Relaxed structures from a DFT study of AlCpCl2 adsorbed on Al/Co-terminated CoAl(110)

They can include metastable forms and reference structures, such as a clean host or a free molecule. Learned potentials proposed many of the starting structures, and made any amorphous part.

A slab (Al33C5Cl2Co32H5), relaxed in rev-vdW-DF2 with the first 32 atoms held:
77
Lattice="9.8332 0 0 -3.2777 9.2708 0 0 0 22.5" pbc="T T F"
Al 0 0 6
Co 2.458 0 6
Al 4.917 0 6
Co 7.375 0 6
Co -0.819 2.318 6
Al 1.639 2.318 6
Co 4.097 2.318 6
Al 6.555 2.318 6
Al -1.639 4.635 6
Co 0.819 4.635 6
Al 3.278 4.635 6
Co 5.736 4.635 6
Co -2.458 6.953 6
Al 0 6.953 6
Co 2.458 6.953 6
Al 4.917 6.953 6
Co 0.819 1.159 8.007
Al 3.278 1.159 8.007
Co 5.736 1.159 8.007
Al 8.194 1.159 8.007
Al 0 3.477 8.007
Co 2.458 3.477 8.007
Al 4.917 3.477 8.007
Co 7.375 3.477 8.007
Co -0.819 5.794 8.007
Al 1.639 5.794 8.007
Co 4.097 5.794 8.007
Al 6.555 5.794 8.007
Al -1.639 8.112 8.007
Co 0.819 8.112 8.007
Al 3.278 8.112 8.007
Co 5.736 8.112 8.007
Co 2.444 0.015 10.013
Al 1.64 2.316 10.039
Co 4.093 2.316 9.977
Al 6.555 2.329 10.033
Co 9.013 2.313 10.035
Al -1.637 4.633 10.014
Co 0.822 4.635 9.98
Al 3.273 4.635 9.998
Co 5.743 4.627 9.994
Al 0.015 6.953 10.006
Co 2.466 6.951 9.99
Al 4.914 6.956 10.031
Co 7.366 6.962 10.003
Al 1.634 9.262 9.988
Co 4.111 9.264 10.018
Al -3.276 9.268 10.054
Co 5.709 1.157 11.93
Co 2.473 3.518 11.937
Co -0.801 5.796 11.909
Co 4.072 5.756 11.927
Co 0.841 8.134 11.927
Co 7.383 3.527 12.044
Al 6.527 5.801 12.022
Co 0.79 1.139 12.089
Al 3.288 1.181 12.105
Al 8.171 1.152 12.084
Al 0.038 3.483 12.051
Al 4.885 3.454 12.088
Al 1.636 5.816 12.147
Al -1.584 8.091 12.053
Al 3.281 8.122 12.104
Co 5.764 8.098 12.083
C 6.721 8.245 13.949
C 0.955 0.248 13.961
C 0.015 1.346 14.016
C 5.317 8.585 14.037
Al 6.531 1.685 14.06
C 8.459 0.794 14.319
Cl 7.39 3.802 14.39
H 7.122 7.349 14.432
H 1.918 0.29 14.479
H 0.301 2.276 14.514
H 4.629 7.897 14.538
H 8.261 0.957 15.401
Cl 5.413 1.231 15.835

A slab (Al33C5Cl2Co32H5), relaxed in rev-vdW-DF2 with the first 32 atoms held:
77
Lattice="9.8332 0 0 -3.2777 9.2708 0 0 0 22.5" pbc="T T F"
Al 0 0 6
Co 2.458 0 6
Al 4.917 0 6
Co 7.375 0 6
Co -0.819 2.318 6
Al 1.639 2.318 6
Co 4.097 2.318 6
Al 6.555 2.318 6
Al -1.639 4.635 6
Co 0.819 4.635 6
Al 3.278 4.635 6
Co 5.736 4.635 6
Co -2.458 6.953 6
Al 0 6.953 6
Co 2.458 6.953 6
Al 4.917 6.953 6
Co 0.819 1.159 8.007
Al 3.278 1.159 8.007
Co 5.736 1.159 8.007
Al 8.194 1.159 8.007
Al 0 3.477 8.007
Co 2.458 3.477 8.007
Al 4.917 3.477 8.007
Co 7.375 3.477 8.007
Co -0.819 5.794 8.007
Al 1.639 5.794 8.007
Co 4.097 5.794 8.007
Al 6.555 5.794 8.007
Al -1.639 8.112 8.007
Co 0.819 8.112 8.007
Al 3.278 8.112 8.007
Co 5.736 8.112 8.007
Co 2.462 0.001 9.977
Al 4.916 0.002 10.039
Co 7.376 0.005 10.036
Al 1.644 2.326 9.988
Co 4.112 2.303 10.013
Co 9.001 2.324 10.018
Al -1.636 4.633 10.031
Co 0.812 4.638 9.99
Al 3.263 4.635 10.007
Co 5.745 4.626 10.003
Al 0.005 6.954 9.998
Co 2.456 6.954 9.98
Al 4.915 6.956 10.014
Co 7.368 6.962 9.994
Al 6.556 9.259 10.033
Al 6.554 2.321 10.054
Co 0.847 1.16 11.93
Co 2.437 3.454 11.927
Co -0.794 5.833 11.927
Co 4.079 5.793 11.909
Co 0.805 8.071 11.937
Al 6.585 5.788 12.022
Co 5.726 8.061 12.044
Al 3.268 1.137 12.104
Co 5.766 1.18 12.089
Al 8.219 1.167 12.084
Al -0.003 3.466 12.104
Al 4.862 3.498 12.053
Co 7.348 3.491 12.083
Al 1.643 5.772 12.147
Al -1.608 8.134 12.088
Al 3.239 8.106 12.051
C 6.395 3.346 13.949
C 6.542 0.974 14.017
C 5.603 2.074 13.961
C 7.799 3.003 14.035
Al 0.025 0.626 14.06
C 7.932 1.524 14.319
H 5.996 4.243 14.433
Cl 5.711 7.783 14.389
H 6.255 0.044 14.514
H 4.641 2.033 14.48
H 8.489 3.689 14.537
H 8.13 1.361 15.401
Cl 1.141 1.071 15.838

A slab (Al33C5Cl2Co32H5), relaxed in rev-vdW-DF2 with the first 32 atoms held:
77
Lattice="9.8332 0 0 -3.2777 9.2708 0 0 0 22.5" pbc="T T F"
Al 0 0 6
Co 2.458 0 6
Al 4.917 0 6
Co 7.375 0 6
Co -0.819 2.318 6
Al 1.639 2.318 6
Co 4.097 2.318 6
Al 6.555 2.318 6
Al -1.639 4.635 6
Co 0.819 4.635 6
Al 3.278 4.635 6
Co 5.736 4.635 6
Co -2.458 6.953 6
Al 0 6.953 6
Co 2.458 6.953 6
Al 4.917 6.953 6
Co 0.819 1.159 8.007
Al 3.278 1.159 8.007
Co 5.736 1.159 8.007
Al 8.194 1.159 8.007
Al 0 3.477 8.007
Co 2.458 3.477 8.007
Al 4.917 3.477 8.007
Co 7.375 3.477 8.007
Co -0.819 5.794 8.007
Al 1.639 5.794 8.007
Co 4.097 5.794 8.007
Al 6.555 5.794 8.007
Al -1.639 8.112 8.007
Co 0.819 8.112 8.007
Al 3.278 8.112 8.007
Co 5.736 8.112 8.007
Co 2.463 0.001 10.007
Co -0.816 2.306 9.979
Al 1.629 2.324 10.03
Co 4.085 2.33 10.006
Al 6.582 2.339 9.969
Al -1.64 4.636 9.994
Co 0.828 4.633 10.016
Co 5.715 4.646 10.016
Co 2.463 6.949 10.043
Co 7.374 6.951 9.984
Al 1.631 9.256 10.002
Co 4.104 9.268 9.974
Al 6.553 9.261 9.994
Al 3.27 4.633 10.062
Al 4.918 6.946 10.054
Al -0.005 6.967 10.051
Co 5.796 1.193 11.835
Co 0.788 1.102 11.918
Co 7.394 3.485 11.913
Co -0.862 5.752 11.934
Co 5.781 8.143 11.945
Al 3.26 1.2 12.049
Al -0.032 3.437 12.077
Co 2.417 3.486 12.088
Al 4.955 3.451 12.085
Co 4.08 5.707 12.128
Al 1.576 5.823 12.067
Al 6.551 5.796 12.102
Al -1.624 8.083 12.11
Al 3.351 8.131 12.073
Co 0.889 8.181 12.054
Al 8.185 1.154 12.162
C 2.219 4.434 13.954
C 3.231 5.533 14
Al 5.638 1.761 14.062
C 2.91 3.168 14.071
C 4.535 4.909 14.056
Cl 0.816 9.126 14.331
C 4.361 3.418 14.41
H 1.229 4.583 14.4
H 2.4 2.321 14.537
H 5.362 5.432 14.543
H 3.014 6.462 14.537
H 4.525 3.353 15.509
Cl 6.953 1.573 15.74
